Relaxed crystal structures

Ti2MoIr (Fm-3m), relaxed in LDA:
{"group": "Fm-3m", "cell": {"a": 6.127}, "sites": [["Ti", "8c", 0.25, 0.25, 0.25], ["Mo", "4a", 0, 0, 0], ["Ir", "4b", 0.5, 0.5, 0.5]]}

Ti2NbZn (Fm-3m), no spin, relaxed in r2SCAN:
{"group": "Fm-3m", "cell": {"a": 6.379}, "sites": [["Ti", "8c", 0.25, 0.25, 0.25], ["Nb", "4a", 0, 0, 0], ["Zn", "4b", 0.5, 0.5, 0.5]]}

Ti2AuAl (P4/mmm), relaxed in r2SCAN:
{"group": "P4/mmm", "cell": {"a": 3.929, "c": 4.231}, "sites": [["Ti", "2e", 0, 0.5, 0.5], ["Au", "1a", 0, 0, 0], ["Al", "1c", 0.5, 0.5, 0]]}

Ti2AuAl (I4/mmm), relaxed in r2SCAN:
{"group": "I4/mmm", "cell": {"a": 3.91, "c": 8.54}, "sites": [["Ti", "4d", 0, 0.5, 0.25], ["Au", "2a", 0, 0, 0], ["Al", "2b", 0, 0, 0.5]]}

ZrTi2Bi (Cmcm), relaxed in r2SCAN:
{"group": "Cmcm", "cell": {"a": 6.546, "b": 10.116, "c": 4.904}, "sites": [["Ti", "8g", 0.2413, 0.0992, 0.25], ["Zr", "4c", 0, 0.3707, 0.25], ["Bi", "4c", 0, 0.8405, 0.25]]}

ZrTi2Sn (Cmcm), no spin, relaxed in r2SCAN:
{"group": "Cmcm", "cell": {"a": 6.388, "b": 9.916, "c": 4.876}, "sites": [["Ti", "8g", 0.2207, 0.0909, 0.25], ["Zr", "4c", 0, 0.3691, 0.25], ["Sn", "4c", 0, 0.8292, 0.25]]}
